Relaxed surfaces of PAs3Al4 (P-43m)

Miller indices refer to the conventional cell with roughly a = 5.6 Å. A slab's termination, or an adsorbate's site, needn't be the most stable one. Unless it was free, the lattice is the bulk crystal's, which may come from another functional.

A (110) slab (12 Al, 9 As and 3 P atoms), relaxed in r2SCAN with the first 8 atoms held:
24
Lattice="5.6275 0 0 0 7.9585 0 0 0 23.9007" pbc="T T F"
Al 1.384 3.979 10.939
Al 1.384 0 11.004
As 2.814 1.99 10.972
As 2.814 5.969 10.972
P 0 0 12.961
Al 4.244 1.957 12.961
As 0 3.979 12.961
Al 4.244 6.001 12.961
As 2.956 2.019 6.779
As 2.956 5.939 6.779
Al 1.836 0 7.466
Al 1.746 3.979 7.484
Al 4.202 2.031 8.902
Al 4.202 5.928 8.902
As 5.594 0 8.991
P 5.594 3.979 9.008
As 2.781 1.979 14.949
As 2.781 5.979 14.949
Al 1.328 0 14.99
Al 1.363 3.979 15.034
Al 4.629 2.008 16.5
Al 4.629 5.951 16.5
P 0.109 3.979 17.036
As 0.169 0 17.163

A (100) slab (24 Al, 18 As and 6 P atoms), relaxed in r2SCAN:
48
Lattice="5.6275 0 0 0 11.255 0 0 0 30.8025" pbc="T T F"
As 0.645 8.783 6.923
As 2.425 10.574 6.892
Al 4.376 9.737 8.322
Al 1.55 7.059 8.495
Al 1.702 0.815 8.617
Al 3.476 5.122 8.686
As 2.795 2.83 9.56
P 5.581 5.674 9.727
P 5.528 11.24 9.83
As 2.963 8.451 9.91
Al 4.204 1.467 11.127
Al 1.3 4.188 11.062
Al 1.398 9.867 11.165
Al 4.311 7.01 11.27
As 2.782 5.564 12.544
As 2.806 0.05 12.576
As 5.6 2.828 12.585
As 0.06 8.453 12.65
Al 1.362 1.396 14.015
Al 4.216 4.244 14.026
Al 1.422 6.984 14.024
Al 4.252 9.899 14.004
P 0.003 0.006 15.408
As 2.785 2.814 15.414
P 5.625 5.634 15.394
As 2.842 8.441 15.388
Al 4.205 1.356 16.778
Al 1.375 4.271 16.798
Al 4.266 7.024 16.787
Al 1.411 9.871 16.776
As 5.567 2.825 18.152
As 2.822 5.677 18.227
As 0.028 8.456 18.218
As 2.845 11.192 18.259
Al 1.317 1.382 19.533
Al 4.23 4.24 19.637
Al 1.423 7.095 19.676
Al 4.327 9.816 19.741
As 2.665 2.824 20.892
P 0.099 5.613 20.972
P 0.047 0.047 21.075
As 2.832 8.457 21.242
Al 2.151 10.749 22.117
Al 3.926 6.443 22.185
Al 4.077 1.432 22.307
Al 1.252 4.109 22.481
As 4.982 3.155 23.879
As 3.203 4.946 23.911

A (331) slab (32 Al, 24 As and 8 P atoms), relaxed in r2SCAN with the first 32 atoms held:
64
Lattice="7.9585 0 0 3.9792 17.3451 0 0 0 23.317" pbc="T T F"
Al 7.958 11.853 9.542
Al 2.022 3.218 9.584
Al 5.936 3.218 9.584
Al 3.979 11.838 9.605
P 3.979 4.565 9.902
As 7.958 4.565 9.902
As 5.969 13.237 9.902
As 9.948 13.237 9.902
Al 7.958 17.33 10.833
Al 2.022 8.695 10.875
Al 5.936 8.695 10.875
Al 3.979 17.315 10.896
As 1.99 1.369 11.193
As 5.969 1.369 11.193
P 3.979 10.042 11.193
As 7.958 10.042 11.193
Al 3.979 5.462 12.124
Al 7.958 5.448 12.188
Al 5.936 14.172 12.166
Al 9.981 14.172 12.166
As 1.99 6.847 12.484
As 5.969 6.847 12.484
P 3.979 15.519 12.484
As 7.958 15.519 12.484
Al 3.979 10.94 13.415
Al 1.957 2.305 13.457
Al 6.001 2.305 13.457
Al 7.958 10.925 13.479
As 3.979 3.652 13.775
P 7.958 3.652 13.775
As 5.969 12.324 13.775
As 9.948 12.324 13.775
As 2.019 2.629 7.13
As 5.94 2.629 7.13
As 3.979 11.335 7.131
P 7.958 11.239 7.216
Al 3.979 1.327 7.503
Al 7.958 1.423 7.498
Al 5.985 10.089 7.471
Al 9.932 10.089 7.471
As 2.011 7.843 8.4
As 5.947 7.843 8.4
As 3.979 16.515 8.411
P 7.958 16.514 8.464
Al 3.979 6.554 8.81
Al 7.958 6.644 8.835
Al 6.004 15.293 8.774
Al 9.913 15.293 8.774
Al 3.979 16.597 14.787
Al 1.958 7.984 14.862
Al 6.001 7.984 14.862
Al 7.958 16.634 14.866
P 7.958 9.244 15.055
As 1.968 0.616 15.159
As 5.99 0.616 15.159
As 3.979 9.299 15.159
Al 7.958 5.144 15.612
Al 3.979 5.23 15.641
Al 5.986 13.887 15.653
Al 9.931 13.887 15.653
P 7.958 14.805 16.393
As 1.963 6.133 16.528
As 5.995 6.133 16.528
As 3.979 14.825 16.543

A (311) slab (28 Al, 21 As and 7 P atoms), relaxed in r2SCAN with the first 24 atoms held:
56
Lattice="7.9585 0 0 3.9792 13.1977 0 0 0 24.5455" pbc="T T F"
P 3.979 5.999 10.354
As 7.958 5.999 10.354
As 5.969 12.598 10.354
As 9.948 12.598 10.354
Al 7.958 8.418 10.743
Al 1.957 1.809 10.799
Al 6.001 1.809 10.799
Al 3.979 8.359 10.771
As 3.979 2.4 12.05
P 7.958 2.4 12.05
As 5.969 8.998 12.05
As 9.948 8.998 12.05
Al 3.979 4.819 12.44
Al 7.958 4.76 12.468
Al 6.001 11.408 12.495
Al 9.916 11.408 12.495
As 1.99 5.399 13.747
As 5.969 5.399 13.747
As 3.979 11.998 13.747
P 7.958 11.998 13.747
Al 7.958 1.219 14.137
Al 3.979 1.161 14.164
Al 5.936 7.808 14.192
Al 9.981 7.808 14.192
As 6.692 6.522 6.814
As 9.232 6.546 6.805
As 7.117 13.082 6.793
P 4.7 13.135 6.927
Al 3.84 1.939 7.821
Al 8.094 1.963 7.827
Al 6.133 8.61 7.826
Al 9.78 8.635 7.81
As 5.961 2.937 8.523
As 3.978 9.546 8.52
As 1.998 3.183 8.682
P 7.957 9.756 8.703
Al 5.992 5.47 9.022
Al 4.046 12.056 8.991
Al 7.896 12.124 9.018
Al 1.98 5.605 9.055
As 1.965 1.839 15.403
As 5.999 1.868 15.4
P 3.998 8.465 15.358
As 7.923 8.465 15.396
Al 2.021 4.227 16.049
Al 5.998 4.3 16.001
Al 3.966 10.831 15.968
Al 7.978 10.856 15.982
Al 3.304 6.827 16.899
Al 8.693 6.767 16.938
Al 2.702 0.154 16.989
Al 5.277 0.171 16.98
P 7.964 4.648 17.237
As 5.936 11.155 17.35
As 4.053 4.655 17.416
As 9.987 11.169 17.383

A (110) slab (24 Al, 18 As and 6 P atoms), relaxed in r2SCAN:
48
Lattice="7.9585 0 0 0 11.255 0 0 0 25.9228" pbc="T T F"
As 2.023 8.352 6.747
As 5.935 8.352 6.747
Al 0 9.349 7.47
Al 3.979 9.456 7.504
As 0 5.546 8.714
P 3.979 5.622 8.82
Al 2.019 6.923 8.825
Al 5.94 6.923 8.825
As 0 0.081 8.931
P 3.979 0.063 9.013
Al 2.024 1.248 9.485
Al 5.934 1.248 9.485
Al 3.979 4.474 10.807
Al 0 4.492 10.851
As 1.973 8.495 10.861
As 5.986 8.495 10.861
As 1.987 3.012 11.052
As 5.971 3.012 11.052
Al 0 9.924 11.097
Al 3.979 9.877 11.051
P 0 5.744 12.931
As 3.979 5.738 12.937
Al 1.953 7.136 12.892
Al 6.006 7.136 12.892
P 0 0.117 12.992
As 3.979 0.111 12.986
Al 1.953 1.508 13.031
Al 6.006 1.508 13.031
Al 0 4.297 14.826
Al 3.979 4.249 14.872
As 1.987 8.64 14.871
As 5.971 8.64 14.871
As 1.973 2.867 15.062
As 5.986 2.867 15.062
Al 0 10.12 15.072
Al 3.979 10.102 15.116
Al 2.024 6.875 16.438
Al 5.934 6.875 16.438
P 3.979 5.691 16.91
As 0 5.708 16.991
Al 2.019 1.295 17.098
Al 5.94 1.295 17.098
P 3.979 11.25 17.103
As 0 11.174 17.209
Al 3.979 3.829 18.418
Al 0 3.721 18.453
As 2.023 2.724 19.176
As 5.935 2.724 19.176

A (310) slab (48 Al, 36 As and 12 P atoms), relaxed in r2SCAN:
96
Lattice="11.255 0 0 0 17.7957 0 0 0 24.6557" pbc="T T F"
As 10.686 3.011 7.049
P 10.723 11.911 7.149
As 2.883 1.095 7.629
As 8.884 1.336 7.606
As 2.859 9.922 7.595
As 9.022 10.26 7.56
Al 1.924 7.77 7.831
Al 1.992 16.712 7.793
Al 10.15 4.956 8.338
Al 10.143 13.783 8.334
Al 3.756 6.093 8.445
Al 3.774 15.015 8.429
As 5.858 16.142 8.541
P 5.738 7.206 8.624
Al 1.207 2.469 8.741
Al 1.243 11.379 8.686
As 11.107 15.984 8.704
P 11.136 7.062 8.779
Al 7.423 2.475 9.132
Al 7.534 11.337 9.117
Al 4.285 0.069 9.413
Al 4.251 8.903 9.396
Al 9.805 0.138 9.604
Al 9.843 8.975 9.571
As 2.681 4.299 9.66
As 2.676 13.229 9.654
As 8.316 4.576 9.818
As 8.338 13.455 9.849
P 5.623 1.786 10.477
Al 6.853 6.416 10.511
As 5.626 10.681 10.456
P 11.214 1.749 10.648
Al 1.324 6.186 10.561
Al 1.28 15.06 10.59
Al 6.859 15.274 10.561
As 11.238 10.656 10.67
As 2.797 8.033 11.312
As 2.791 16.914 11.275
Al 4.193 3.488 11.418
As 8.428 8.09 11.396
Al 4.201 12.464 11.42
As 8.443 16.961 11.413
Al 9.814 3.507 11.523
Al 9.823 12.465 11.585
Al 1.367 0.852 12.309
Al 7.01 0.948 12.265
As 5.556 5.34 12.284
Al 6.994 9.826 12.347
P 5.561 14.237 12.275
As 11.183 5.338 12.372
Al 1.383 9.73 12.39
P 11.188 14.236 12.381
Al 4.187 7.171 13.133
Al 4.196 16.008 13.07
Al 9.821 7.189 13.238
As 2.816 11.512 13.243
Al 9.828 16.009 13.236
As 2.8 2.588 13.26
As 8.425 2.645 13.343
As 8.419 11.559 13.381
As 5.611 0.022 13.986
P 5.587 8.928 14.008
Al 1.225 4.261 14.145
Al 6.952 4.491 14.095
Al 1.231 13.199 14.095
Al 6.908 13.413 14.066
P 11.251 8.891 14.178
As 11.253 17.792 14.199
As 2.689 6.101 14.838
As 2.71 15.019 14.806
As 8.308 6.379 14.996
As 8.304 15.244 15.001
Al 4.216 1.703 15.084
Al 4.178 10.54 15.052
Al 9.912 10.608 15.243
Al 9.878 1.775 15.26
Al 1.795 8.203 15.523
Al 1.907 17.137 15.539
P 5.509 3.616 15.877
Al 6.834 8.209 15.915
P 0.111 3.472 16.032
As 5.479 12.489 15.951
Al 6.871 17.094 15.97
As 0.231 12.331 16.114
Al 9.383 4.584 16.21
Al 9.401 13.458 16.227
Al 4.522 5.722 16.317
Al 4.516 14.69 16.321
Al 7.552 2.907 16.824
Al 7.62 11.761 16.863
As 3.256 9.342 17.049
As 8.51 9.582 17.027
As 3.394 0.417 17.096
As 8.487 0.756 17.061
P 5.095 16.562 17.506
As 5.058 7.667 17.607
